Relaxed point defects in CaSrTiO4 (Pbcm)

Each is one defect in a periodic cell, named by the atoms that it adds and removes. Nearby atoms may have rearranged, and its site needn't be the most stable one. Unless it was free, the lattice is the bulk crystal's, which may come from another functional.

Ti in place of one Sr atom (Ca16O64Sr15Ti17, charge +2), loosely relaxed in r2SCAN:
112
Lattice="0 -10.9955 0 12.1597 0 0 0 -5.4977 10.8897" pbc="T T T"
O 9.327 -9.566 0.01
O 9.062 -6.904 0.043
O 9.058 -1.37 0.021
O 3.065 -4.045 0.112
O 3.376 -9.26 0.305
Ti 4.804 -7.876 0.709
O 4.933 -6.042 1.123
O 6.442 -8.425 1.194
Ca 10.961 -11.16 1.324
O 1.072 -10.751 1.326
Ti 2.799 -5.496 1.334
Sr 7.379 -5.531 1.343
Ca 10.934 -5.451 1.297
Ca 1.233 -2.753 1.306
O 4.936 -11.295 1.395
Ti 3.047 -10.985 1.384
Sr 7.345 -10.9 1.352
Ca 1.329 -8.413 1.422
Ti 9.523 -8.209 1.358
O 11.28 -7.938 1.412
O 7.219 -2.969 1.378
Sr 4.793 -2.731 1.375
Ti 9.156 -2.746 1.359
O 11.155 -2.541 1.367
O 0.994 -5.185 1.544
O 2.874 -6.974 2.623
O 2.807 -1.47 2.631
O 9.271 -9.598 2.664
O 9.038 -6.927 2.694
O 9.37 -4.154 2.702
O 9.082 -1.39 2.717
O 3.202 -4.24 2.789
O 3.059 -9.754 2.879
O 11.163 -11.214 3.984
Ca 1.246 -10.879 3.996
Ti 3.01 -8.258 4.04
Ca 1.223 -5.44 4.017
Ti 2.962 -2.773 4.049
Ca 10.924 -2.656 3.968
Sr 4.811 -11.009 4.122
Ti 9.228 -10.985 4.053
O 7.25 -10.864 4.096
O 1.016 -8.47 4.082
Sr 7.343 -8.274 4.085
O 11.142 -5.768 4.121
Ti 9.214 -5.515 4.063
O 7.224 -5.366 4.053
O 1.015 -3.039 4.073
Sr 7.374 -2.772 4.097
Ca 10.954 -8.15 4.185
Sr 4.79 -5.567 4.161
O 4.921 -2.598 4.151
O 4.902 -8.116 4.292
O 9.156 -12.37 5.43
O 2.762 -12.299 5.362
O 9.369 -9.628 5.427
O 9.063 -6.878 5.439
O 2.743 -6.773 5.387
O 9.348 -4.124 5.422
O 3.002 -9.567 5.548
O 3.03 -4.047 5.549
Ca 1.217 -13.826 6.601
Ca 10.898 -11.108 6.728
Ca 1.244 -8.347 6.671
O 11.186 -7.971 6.668
Ca 10.925 -5.592 6.723
O 7.257 -13.857 6.847
Ti 9.257 -13.756 6.769
Sr 4.771 -13.734 6.823
O 11.185 -13.509 6.836
O 4.884 -11.147 6.847
Ti 2.889 -10.995 6.764
Sr 7.391 -10.998 6.804
Ti 9.257 -8.249 6.802
O 4.906 -5.63 6.832
Ti 2.905 -5.51 6.799
Sr 7.385 -5.488 6.818
O 0.954 -10.773 6.89
O 7.272 -8.404 6.856
Sr 4.78 -8.247 6.851
O 0.996 -5.199 6.957
O 2.723 -12.502 8.108
O 2.774 -6.965 8.091
O 9.179 -12.373 8.172
O 2.979 -9.672 8.249
O 9.481 -9.64 8.159
O 9.188 -6.882 8.178
O 9.415 -4.142 8.153
O 3.128 -15.197 8.376
Ca 10.945 -13.647 9.404
Ca 1.199 -10.827 9.388
Ti 2.732 -13.758 9.513
Sr 7.447 -13.757 9.511
Ti 9.252 -10.987 9.513
Sr 4.79 -10.873 9.458
O 7.282 -10.847 9.488
Sr 7.394 -8.257 9.507
Ti 2.908 -8.226 9.52
O 4.919 -8.148 9.536
Ca 1.189 -5.537 9.459
Ti 9.253 -5.493 9.526
O 7.26 -5.357 9.498
Ca 10.896 -8.142 9.61
Sr 4.821 -5.562 9.557
O 0.976 -14.171 9.718
O 11.182 -11.284 9.698
O 0.983 -8.429 9.68
O 11.146 -5.762 9.689
O 5.002 -13.362 9.755
O 2.628 -12.246 10.791
O 2.852 -6.699 10.769
O 9.346 -9.608 10.872

Ti in place of one Ca atom (Ca15O64Sr16Ti17, charge +2), loosely relaxed in r2SCAN:
112
Lattice="0 -10.9955 0 12.1597 0 0 0 -5.4977 10.8897" pbc="T T T"
O 9.326 -9.594 0.032
O 9.063 -1.374 0.002
O 9.173 -6.928 0.066
O 2.913 -3.963 0.107
O 2.619 -9.315 0.279
O 4.873 -11.023 1.166
O 11.798 -8.107 1.202
O 11.178 -2.466 1.202
Ca 10.893 -11.067 1.293
Sr 4.709 -8.216 1.322
Ca 10.971 -5.692 1.294
O 4.852 -5.632 1.33
Ti 2.797 -5.532 1.328
Sr 7.366 -11.085 1.355
Ti 3.006 -11.009 1.355
Ti 9.012 -8.291 1.394
Sr 7.383 -5.443 1.358
Sr 4.786 -2.853 1.383
O 7.243 -2.862 1.43
Ca 1.217 -2.828 1.447
Ti 9.285 -2.762 1.362
O 7.196 -8.376 1.47
O 0.961 -5.134 1.553
O 0.926 -10.6 1.722
Ti 1.202 -8.729 1.82
O 2.614 -7.186 2.404
O 2.904 -1.472 2.558
O 9.484 -9.619 2.696
O 9.316 -6.94 2.709
O 9.464 -4.155 2.699
O 9.21 -1.392 2.736
O 3.132 -9.752 2.834
O 3.071 -4.262 2.836
O 0.917 -8.631 3.693
O 1.008 -2.869 3.947
O 7.24 -10.851 3.951
O 7.277 -5.447 3.959
Ca 1.197 -5.315 4.014
Sr 4.806 -11.052 4.136
Ca 1.222 -10.993 4.093
Ti 9.229 -11.002 4.087
Ti 3.003 -8.236 4.099
O 4.874 -8.05 4.09
Sr 4.821 -5.454 4.109
Ti 9.266 -5.498 4.076
Ti 2.95 -2.767 4.082
Sr 7.403 -2.786 4.08
O 4.937 -2.641 4.102
Ca 10.917 -2.631 4.15
Sr 7.365 -8.253 4.166
Ca 10.89 -8.178 4.164
O 11.145 -11.215 4.283
O 11.18 -5.74 4.258
O 2.677 -6.75 5.227
O 2.821 -12.264 5.324
O 9.243 -9.614 5.438
O 9.259 -4.132 5.424
O 9.015 -12.358 5.452
O 2.902 -9.479 5.508
O 9.066 -6.874 5.458
O 2.959 -4.007 5.532
O 11.156 -13.521 6.554
O 11.182 -8.065 6.601
Ca 10.92 -11.098 6.701
O 4.933 -11.03 6.705
O 4.907 -5.621 6.697
Ca 10.927 -5.605 6.693
Ca 1.216 -13.794 6.804
Sr 4.784 -13.763 6.844
Ti 9.27 -13.751 6.813
Ti 2.946 -11.007 6.812
Sr 7.4 -10.982 6.844
Ti 9.265 -8.253 6.814
Ti 2.903 -5.487 6.809
Sr 7.401 -5.483 6.818
O 7.249 -13.867 6.91
O 1.003 -10.821 6.915
Ca 1.23 -8.359 6.914
O 7.252 -8.351 6.905
Sr 4.791 -8.263 6.876
O 0.985 -5.282 6.914
O 2.941 -12.455 8.027
O 2.882 -6.968 8.023
O 9.256 -12.393 8.187
O 3.078 -9.69 8.246
O 9.444 -9.649 8.172
O 9.266 -6.884 8.185
O 9.476 -4.135 8.16
O 3.083 -4.238 8.281
O 0.975 -13.912 9.146
O 0.975 -8.437 9.334
Ca 1.196 -10.852 9.377
Ca 1.2 -5.352 9.361
Ti 2.81 -13.696 9.548
Sr 7.377 -13.749 9.476
O 7.27 -10.961 9.519
Ti 9.29 -10.999 9.529
Sr 7.399 -8.276 9.537
Ti 2.895 -8.225 9.546
Sr 4.816 -5.517 9.468
Ti 9.265 -5.491 9.522
O 7.279 -5.363 9.46
O 4.856 -13.697 9.646
Sr 4.769 -11.021 9.563
O 4.894 -8.108 9.609
Ca 10.929 -8.116 9.633
Ca 10.971 -13.662 9.669
O 11.183 -11.231 9.733
O 11.186 -5.686 9.743
O 2.717 -12.127 10.65
O 2.651 -6.654 10.744
O 9.296 -9.624 10.888
